Relaxed surfaces of Rb2Cr4O13 (P21/c)

Miller indices refer to the conventional cell with roughly a = 17.7 Å, b = 7.7 Å, c = 9.5 Å, beta = 92.0°. A slab's termination, or an adsorbate's site, needn't be the most stable one. Unless it was free, the lattice is the bulk crystal's, which may come from another functional.

A (101) slab (16 Cr, 52 O and 8 Rb atoms), relaxed in r2SCAN with the first 32 atoms held:
76
Lattice="7.7441 0 0 0 20.2366 0 0 0 24.7543" pbc="T T F"
O 0.095 19.003 9.429
O 1.42 7.803 9.491
Cr 6.278 15.808 9.5
O 2.467 17.867 9.554
Cr 6.664 2.401 9.69
O 3.591 9.22 9.74
O 5.486 14.201 9.845
O 6.335 4.059 9.865
Rb 6.476 9.013 10.083
Rb 5.005 19.243 10.079
Cr 6.409 12.898 10.455
O 4.741 6.188 10.729
O 3.611 3.229 10.809
O 6.534 16.552 10.889
O 6.634 1.674 11.088
O 1.591 4.814 11.055
O 5.463 11.878 11.203
O 2.762 15.018 11.169
O 2.662 0.14 11.369
O 7.483 13.463 11.449
O 0.869 10.504 11.528
Cr 2.537 3.794 11.802
Rb 2.604 7.679 12.175
Rb 1.133 17.686 12.179
O 1.614 2.491 12.412
O 2.463 12.633 12.393
O 7.463 7.472 12.518
Cr 2.792 14.291 12.568
O 6.34 19.062 12.704
Cr 2.406 0.884 12.757
O 5.292 8.889 12.767
O 3.967 17.925 12.829
O 0.297 1.015 6.645
O 2.334 2.525 7.06
O 1.11 12.664 7.079
O 1.202 17.941 7.283
O 2.986 8.111 7.436
Cr 1.366 1.459 7.697
Rb 1.412 5.335 8.105
O 1.433 10.267 8.238
Rb 2.657 15.385 8.155
O 2.242 0.097 8.257
O 4.19 5.082 8.404
Cr 1.09 11.918 8.463
O 5.259 16.633 8.579
Cr 1.459 18.727 8.637
O 5.648 1.697 8.723
O 6.385 6.497 8.682
Cr 2.414 8.818 8.736
O 7.653 15.489 8.753
O 0.538 2.277 9.024
O 7.213 12.05 9.146
Cr 5.35 5.506 9.407
O 2.145 12.606 9.399
O 6.015 4.081 12.863
Cr 1.477 11.186 12.85
O 3.339 4.641 13.113
O 4.41 14.413 13.233
O 3.781 1.203 13.505
Cr 6.286 7.873 13.522
O 1.776 14.995 13.535
O 2.512 10.196 13.576
Cr 5.331 18.201 13.62
O 1.388 0.058 13.678
Cr 4.96 4.773 13.796
O 0.317 11.61 13.853
O 5.303 6.425 14.016
O 6.115 16.595 13.998
Rb 6.53 1.308 14.1
Rb 5.283 11.356 14.152
Cr 5.242 15.232 14.559
O 6.856 8.579 14.822
O 5.075 18.986 14.975
O 4.978 4.032 15.183
O 6.211 14.166 15.193
O 4.175 15.674 15.613

A (101) slab with CO added as an adsorbate (1 C, 16 Cr, 53 O and 8 Rb atoms), relaxed in r2SCAN with the first 20 atoms held:
78
Lattice="7.7441 0 0 0 20.2366 0 0 0 24.7543" pbc="T T F"
O 0.297 1.015 6.643
O 2.334 2.525 7.058
O 1.11 12.664 7.077
O 1.202 17.941 7.281
O 2.986 8.111 7.434
Cr 1.366 1.459 7.695
Rb 1.412 5.335 8.103
O 1.433 10.267 8.236
Rb 2.657 15.385 8.153
O 2.242 0.097 8.255
O 4.19 5.082 8.402
Cr 1.09 11.918 8.461
O 5.259 16.633 8.577
Cr 1.459 18.727 8.635
O 5.648 1.697 8.721
O 6.385 6.497 8.68
Cr 2.414 8.818 8.734
O 7.653 15.489 8.751
O 0.538 2.277 9.022
O 7.213 12.05 9.144
Cr 5.352 5.504 9.404
O 2.145 12.605 9.398
O 0.087 19.006 9.417
O 1.417 7.815 9.512
Cr 6.272 15.797 9.494
O 2.474 17.883 9.56
Cr 6.664 2.39 9.694
O 3.61 9.255 9.703
O 5.471 14.175 9.824
O 6.332 4.048 9.864
Rb 6.494 8.946 10.155
Rb 4.993 19.22 10.161
Cr 6.402 12.888 10.455
O 4.752 6.212 10.716
O 3.581 3.222 10.751
O 6.507 16.554 10.881
O 1.609 4.864 11.024
O 6.616 1.65 11.09
O 2.652 15.1 11.109
O 5.463 11.852 11.196
O 2.54 0.131 11.4
O 7.456 13.464 11.46
O 0.952 10.435 11.587
Cr 2.55 3.83 11.762
Rb 2.607 7.765 12.147
Rb 1.112 17.772 12.154
O 2.455 12.692 12.331
O 1.606 2.568 12.421
Cr 2.757 14.355 12.498
O 7.532 7.412 12.732
O 5.289 8.783 12.733
Cr 2.394 0.947 12.766
O 6.315 19.051 12.753
O 6.062 4.128 12.859
Cr 1.55 11.215 12.86
O 3.92 17.95 12.952
O 3.383 4.676 13.053
O 4.392 14.511 13.112
O 3.823 1.253 13.413
O 1.764 15.026 13.509
Cr 6.269 7.848 13.611
O 2.632 10.294 13.609
Cr 5.311 18.217 13.702
O 1.423 0.174 13.776
Cr 4.976 4.761 13.798
O 0.388 11.628 13.863
Rb 6.536 1.356 14.123
O 5.313 6.396 14.134
O 6.096 16.609 14.053
Rb 5.361 11.298 14.159
Cr 5.202 15.22 14.508
O 6.722 8.659 14.899
O 4.952 3.938 15.139
O 6.155 14.108 15.089
O 5.104 19.013 15.059
O 4.121 15.597 15.572
C 0.062 0.041 16.872
O 0.556 19.578 17.602

A (101) slab with CO added as an adsorbate (1 C, 16 Cr, 53 O and 8 Rb atoms), relaxed in r2SCAN with the first 20 atoms held:
78
Lattice="7.7441 0 0 0 20.2366 0 0 0 24.7543" pbc="T T F"
O 0.297 1.015 6.643
O 2.334 2.525 7.058
O 1.11 12.664 7.077
O 1.202 17.941 7.281
O 2.986 8.111 7.434
Cr 1.366 1.459 7.695
Rb 1.412 5.335 8.103
O 1.433 10.267 8.236
Rb 2.657 15.385 8.153
O 2.242 0.097 8.255
O 4.19 5.082 8.402
Cr 1.09 11.918 8.461
O 5.259 16.633 8.577
Cr 1.459 18.727 8.635
O 5.648 1.697 8.721
O 6.385 6.497 8.68
Cr 2.414 8.818 8.734
O 7.653 15.489 8.751
O 0.538 2.277 9.022
O 7.213 12.05 9.144
Cr 5.353 5.503 9.403
O 2.145 12.605 9.397
O 0.087 19.006 9.416
O 1.416 7.816 9.511
Cr 6.272 15.797 9.494
O 2.473 17.882 9.56
Cr 6.664 2.39 9.694
O 3.608 9.254 9.706
O 5.473 14.176 9.825
O 6.335 4.048 9.863
Rb 4.991 19.221 10.136
Rb 6.488 8.944 10.164
Cr 6.402 12.887 10.456
O 4.754 6.209 10.716
O 3.597 3.223 10.75
O 6.509 16.554 10.88
O 1.631 4.873 11.022
O 6.617 1.652 11.09
O 2.658 15.095 11.125
O 5.461 11.851 11.191
O 2.545 0.131 11.397
O 7.456 13.46 11.464
O 0.928 10.445 11.583
Cr 2.566 3.834 11.76
Rb 2.605 7.75 12.143
Rb 1.118 17.756 12.157
O 2.477 12.675 12.317
O 1.613 2.573 12.411
Cr 2.786 14.334 12.504
O 7.53 7.412 12.726
O 5.283 8.772 12.746
O 6.314 19.056 12.719
Cr 2.394 0.951 12.76
O 6.077 4.123 12.859
Cr 1.554 11.209 12.853
O 3.931 17.931 12.911
O 3.399 4.671 13.056
O 4.429 14.493 13.097
O 3.82 1.251 13.415
O 1.804 14.991 13.537
Cr 6.273 7.842 13.616
O 2.626 10.265 13.586
Cr 5.318 18.211 13.664
O 1.414 0.184 13.766
Cr 4.992 4.751 13.802
O 0.412 11.641 13.873
O 6.121 16.612 14.014
Rb 6.527 1.326 14.121
O 5.331 6.384 14.148
Rb 5.342 11.315 14.159
Cr 5.253 15.211 14.48
O 6.735 8.654 14.9
O 6.234 14.118 15.046
O 5.098 19.004 15.02
O 4.968 3.921 15.139
O 4.183 15.575 15.563
C 2.75 12.807 15.932
O 1.924 13.102 16.635

A (101) slab with CO added as an adsorbate (1 C, 16 Cr, 53 O and 8 Rb atoms), relaxed in r2SCAN with the first 20 atoms held:
78
Lattice="7.7441 0 0 0 20.2366 0 0 0 24.7543" pbc="T T F"
O 0.297 1.015 6.643
O 2.334 2.525 7.058
O 1.11 12.664 7.077
O 1.202 17.941 7.281
O 2.986 8.111 7.434
Cr 1.366 1.459 7.695
Rb 1.412 5.335 8.103
O 1.433 10.267 8.236
Rb 2.657 15.385 8.153
O 2.242 0.097 8.255
O 4.19 5.082 8.402
Cr 1.09 11.918 8.461
O 5.259 16.633 8.577
Cr 1.459 18.727 8.635
O 5.648 1.697 8.721
O 6.385 6.497 8.68
Cr 2.414 8.818 8.734
O 7.653 15.489 8.751
O 0.538 2.277 9.022
O 7.213 12.05 9.144
Cr 5.353 5.503 9.403
O 2.146 12.604 9.397
O 0.087 19.006 9.416
O 1.416 7.815 9.511
Cr 6.271 15.797 9.494
O 2.475 17.884 9.559
Cr 6.664 2.39 9.694
O 3.609 9.254 9.704
O 5.471 14.175 9.825
O 6.335 4.048 9.863
Rb 6.493 8.944 10.158
Rb 4.99 19.218 10.158
Cr 6.401 12.887 10.456
O 3.596 3.231 10.745
O 4.754 6.209 10.717
O 6.505 16.552 10.881
O 1.637 4.89 11.013
O 6.616 1.651 11.09
O 2.649 15.089 11.11
O 5.462 11.85 11.194
O 2.524 0.134 11.414
O 7.456 13.46 11.461
O 0.95 10.416 11.598
Cr 2.566 3.847 11.753
Rb 2.611 7.763 12.146
Rb 1.112 17.753 12.164
O 2.464 12.671 12.313
O 1.606 2.592 12.401
Cr 2.755 14.335 12.494
O 7.537 7.404 12.725
O 5.294 8.772 12.739
Cr 2.385 0.973 12.766
O 6.319 19.049 12.756
O 6.075 4.123 12.858
Cr 1.558 11.203 12.862
O 3.934 17.926 12.893
O 3.399 4.679 13.054
O 4.387 14.499 13.117
O 3.816 1.276 13.408
O 1.753 14.988 13.507
Cr 6.28 7.84 13.612
O 2.64 10.286 13.614
Cr 5.302 18.203 13.678
O 1.407 0.229 13.791
Cr 4.99 4.754 13.8
O 0.402 11.631 13.867
Rb 6.513 1.331 14.131
O 5.333 6.386 14.145
O 6.084 16.6 14.055
Rb 5.375 11.295 14.157
Cr 5.184 15.217 14.514
O 6.742 8.653 14.895
O 5.045 18.998 15.029
O 4.964 3.925 15.137
O 6.129 14.11 15.115
C 1.669 17.863 15.436
O 4.09 15.609 15.562
O 1.939 18.13 16.495

A (101) slab with H2O added as an adsorbate (16 Cr, 2 H, 53 O and 8 Rb atoms), relaxed in r2SCAN with the first 20 atoms held:
79
Lattice="7.7441 0 0 0 20.2366 0 0 0 24.7543" pbc="T T F"
O 0.297 1.015 6.643
O 2.334 2.525 7.058
O 1.11 12.664 7.077
O 1.202 17.941 7.281
O 2.986 8.111 7.434
Cr 1.366 1.459 7.695
Rb 1.412 5.335 8.103
O 1.433 10.267 8.236
Rb 2.657 15.385 8.153
O 2.242 0.097 8.255
O 4.19 5.082 8.402
Cr 1.09 11.918 8.461
O 5.259 16.633 8.577
Cr 1.459 18.727 8.635
O 5.648 1.697 8.721
O 6.385 6.497 8.68
Cr 2.414 8.818 8.734
O 7.653 15.489 8.751
O 0.538 2.277 9.022
O 7.213 12.05 9.144
Cr 5.353 5.503 9.403
O 2.147 12.604 9.396
O 0.087 19.007 9.416
O 1.415 7.818 9.513
Cr 6.271 15.795 9.494
O 2.473 17.882 9.56
Cr 6.664 2.39 9.694
O 3.606 9.256 9.708
O 5.473 14.175 9.824
O 6.335 4.048 9.863
Rb 4.989 19.22 10.134
Rb 6.484 8.949 10.165
Cr 6.402 12.886 10.46
O 3.594 3.217 10.749
O 4.754 6.209 10.717
O 6.506 16.552 10.881
O 1.632 4.872 11.017
O 6.616 1.651 11.09
O 2.664 15.113 11.109
O 5.457 11.852 11.192
O 2.541 0.127 11.398
O 7.451 13.461 11.472
O 0.811 10.509 11.678
Cr 2.562 3.829 11.757
Rb 2.617 7.73 12.143
Rb 1.105 17.759 12.154
O 2.491 12.688 12.26
O 1.604 2.57 12.404
Cr 2.806 14.343 12.48
O 7.536 7.388 12.699
O 6.293 19.069 12.726
Cr 2.385 0.949 12.759
O 5.306 8.776 12.752
O 6.071 4.108 12.857
Cr 1.591 11.243 12.876
O 3.911 17.942 12.932
O 4.462 14.524 13.043
O 3.394 4.659 13.059
O 3.809 1.254 13.418
O 2.698 10.261 13.488
O 1.828 14.993 13.521
Cr 6.293 7.829 13.605
Cr 5.3 18.228 13.678
O 1.402 0.184 13.764
Cr 4.989 4.745 13.798
O 0.584 11.707 14.026
O 6.109 16.633 14.031
Rb 6.521 1.336 14.121
O 5.33 6.38 14.127
Rb 5.406 11.308 14.226
Cr 5.274 15.2 14.447
O 6.778 8.622 14.892
O 6.29 14.119 14.968
O 5.084 19.025 15.033
O 4.969 3.925 15.142
H 2.204 12.42 15.371
O 3.123 12.706 15.459
O 4.195 15.494 15.551
H 3.079 13.586 15.849

A (101) slab with H2O added as an adsorbate (16 Cr, 2 H, 53 O and 8 Rb atoms), relaxed in r2SCAN with the first 20 atoms held:
79
Lattice="7.7441 0 0 0 20.2366 0 0 0 24.7543" pbc="T T F"
O 0.297 1.015 6.643
O 2.334 2.525 7.058
O 1.11 12.664 7.077
O 1.202 17.941 7.281
O 2.986 8.111 7.434
Cr 1.366 1.459 7.695
Rb 1.412 5.335 8.103
O 1.433 10.267 8.236
Rb 2.657 15.385 8.153
O 2.242 0.097 8.255
O 4.19 5.082 8.402
Cr 1.09 11.918 8.461
O 5.259 16.633 8.577
Cr 1.459 18.727 8.635
O 5.648 1.697 8.721
O 6.385 6.497 8.68
Cr 2.414 8.818 8.734
O 7.653 15.489 8.751
O 0.538 2.277 9.022
O 7.213 12.05 9.144
Cr 5.353 5.503 9.403
O 2.146 12.603 9.398
O 0.086 19.011 9.413
O 1.416 7.815 9.51
Cr 6.273 15.799 9.495
O 2.473 17.884 9.56
Cr 6.664 2.39 9.694
O 3.609 9.254 9.705
O 5.473 14.177 9.829
O 6.335 4.049 9.863
Rb 4.997 19.223 10.137
Rb 6.49 8.942 10.158
Cr 6.402 12.887 10.456
O 3.581 3.251 10.724
O 4.754 6.211 10.716
O 6.51 16.556 10.881
O 1.63 4.912 11.024
O 6.618 1.651 11.09
O 2.642 15.061 11.108
O 5.462 11.852 11.195
O 2.519 0.143 11.423
O 7.46 13.457 11.462
O 0.94 10.397 11.601
Cr 2.565 3.863 11.748
Rb 2.614 7.759 12.145
Rb 1.111 17.754 12.202
O 2.455 12.646 12.32
O 1.609 2.605 12.401
Cr 2.731 14.312 12.495
O 7.541 7.424 12.737
O 5.293 8.785 12.743
O 3.99 17.877 12.678
Cr 2.427 1.006 12.763
O 6.335 19.064 12.797
O 6.091 4.128 12.862
Cr 1.538 11.185 12.869
O 3.409 4.682 13.049
O 4.352 14.487 13.151
O 3.881 1.338 13.337
O 1.712 14.961 13.493
Cr 6.278 7.854 13.619
O 2.614 10.268 13.631
Cr 5.251 18.191 13.609
O 1.506 0.272 13.847
Cr 5 4.758 13.798
O 0.376 11.622 13.863
Rb 6.556 1.327 14.129
O 5.332 6.394 14.136
O 6.017 16.6 14.077
Rb 5.346 11.311 14.156
Cr 5.098 15.243 14.552
O 6.728 8.663 14.908
O 4.807 18.975 14.92
O 1.754 17.808 15.041
O 4.972 3.935 15.138
H 2.291 18.605 15.117
O 6.012 14.154 15.226
H 2.316 17.102 15.38
O 3.96 15.683 15.543

A (101) slab with H2O added as an adsorbate (16 Cr, 2 H, 53 O and 8 Rb atoms), relaxed in r2SCAN with the first 20 atoms held:
79
Lattice="7.7441 0 0 0 20.2366 0 0 0 24.7543" pbc="T T F"
O 0.297 1.015 6.643
O 2.334 2.525 7.058
O 1.11 12.664 7.077
O 1.202 17.941 7.281
O 2.986 8.111 7.434
Cr 1.366 1.459 7.695
Rb 1.412 5.335 8.103
O 1.433 10.267 8.236
Rb 2.657 15.385 8.153
O 2.242 0.097 8.255
O 4.19 5.082 8.402
Cr 1.09 11.918 8.461
O 5.259 16.633 8.577
Cr 1.459 18.727 8.635
O 5.648 1.697 8.721
O 6.385 6.497 8.68
Cr 2.414 8.818 8.734
O 7.653 15.489 8.751
O 0.538 2.277 9.022
O 7.213 12.05 9.144
Cr 5.354 5.502 9.403
O 2.148 12.604 9.395
O 0.088 19.007 9.417
O 1.415 7.818 9.513
Cr 6.272 15.796 9.494
O 2.474 17.884 9.56
Cr 6.664 2.39 9.694
O 3.606 9.256 9.707
O 5.475 14.175 9.826
O 6.336 4.049 9.862
Rb 4.99 19.223 10.123
Rb 6.489 8.948 10.164
Cr 6.401 12.884 10.461
O 4.755 6.206 10.717
O 3.604 3.212 10.755
O 6.508 16.553 10.88
O 1.64 4.865 11.02
O 6.618 1.652 11.089
O 2.646 15.131 11.104
O 5.455 11.848 11.188
O 2.554 0.126 11.405
O 7.449 13.454 11.477
O 0.82 10.514 11.698
Cr 2.572 3.826 11.762
Rb 2.63 7.726 12.141
O 2.509 12.7 12.244
Rb 1.114 17.758 12.157
O 1.617 2.568 12.414
Cr 2.821 14.354 12.468
O 7.55 7.349 12.67
O 6.301 19.079 12.707
Cr 2.397 0.946 12.767
O 5.331 8.75 12.754
O 6.079 4.091 12.855
Cr 1.634 11.247 12.874
O 3.929 17.933 12.935
O 4.486 14.547 12.998
O 3.407 4.664 13.058
O 3.82 1.248 13.428
O 2.76 10.267 13.452
O 1.859 14.99 13.531
Cr 6.325 7.8 13.594
Cr 5.324 18.225 13.665
O 1.413 0.179 13.769
Cr 5.002 4.731 13.8
O 6.154 16.636 13.996
Rb 6.535 1.332 14.125
O 5.362 6.359 14.141
O 0.658 11.705 14.056
Rb 5.475 11.286 14.219
Cr 5.321 15.196 14.4
O 6.837 8.595 14.87
O 6.344 14.108 14.891
O 5.12 19.011 15.028
O 4.975 3.904 15.139
H 2.278 12.406 15.339
O 3.197 12.691 15.435
O 4.259 15.475 15.523
H 3.153 13.568 15.832

A (101) slab (16 Cr, 52 O and 8 Rb atoms), relaxed in r2SCAN with the first 20 atoms held:
76
Lattice="7.7441 0 0 0 20.2366 0 0 0 24.7543" pbc="T T F"
O 0.297 1.015 6.643
O 2.334 2.525 7.058
O 1.11 12.664 7.077
O 1.202 17.941 7.281
O 2.986 8.111 7.434
Cr 1.366 1.459 7.695
Rb 1.412 5.335 8.103
O 1.433 10.267 8.236
Rb 2.657 15.385 8.153
O 2.242 0.097 8.255
O 4.19 5.082 8.402
Cr 1.09 11.918 8.461
O 5.259 16.633 8.577
Cr 1.459 18.727 8.635
O 5.648 1.697 8.721
O 6.385 6.497 8.68
Cr 2.414 8.818 8.734
O 7.653 15.489 8.751
O 0.538 2.277 9.022
O 7.213 12.05 9.144
Cr 5.353 5.503 9.404
O 2.146 12.604 9.397
O 0.087 19.006 9.418
O 1.417 7.816 9.512
Cr 6.271 15.796 9.493
O 2.475 17.884 9.559
Cr 6.664 2.39 9.694
O 3.609 9.255 9.704
O 5.47 14.174 9.822
O 6.335 4.048 9.863
Rb 4.991 19.22 10.147
Rb 6.493 8.943 10.156
Cr 6.396 12.884 10.454
O 3.597 3.228 10.749
O 4.753 6.209 10.716
O 6.507 16.55 10.881
O 1.634 4.88 11.02
O 6.617 1.65 11.09
O 2.641 15.113 11.097
O 5.454 11.845 11.186
O 2.541 0.136 11.395
O 7.446 13.454 11.467
O 0.952 10.423 11.617
Cr 2.567 3.84 11.759
Rb 2.616 7.772 12.149
Rb 1.109 17.771 12.155
O 2.452 12.698 12.301
O 1.612 2.581 12.408
Cr 2.754 14.36 12.481
O 7.541 7.375 12.699
O 5.306 8.756 12.742
O 6.307 19.046 12.737
Cr 2.391 0.957 12.758
O 6.075 4.105 12.859
Cr 1.577 11.219 12.868
O 3.918 17.931 12.921
O 3.401 4.673 13.058
O 4.39 14.517 13.089
O 3.817 1.257 13.413
O 1.764 15.022 13.501
Cr 6.297 7.817 13.602
O 2.683 10.313 13.6
Cr 5.302 18.208 13.681
O 1.409 0.193 13.764
Cr 4.994 4.741 13.802
O 0.437 11.634 13.896
O 6.094 16.606 14.044
Rb 6.521 1.319 14.132
O 5.347 6.371 14.149
Rb 5.413 11.275 14.161
Cr 5.202 15.212 14.49
O 6.781 8.627 14.878
O 5.077 19.009 15.032
O 4.966 3.911 15.139
O 6.155 14.095 15.062
O 4.121 15.582 15.557
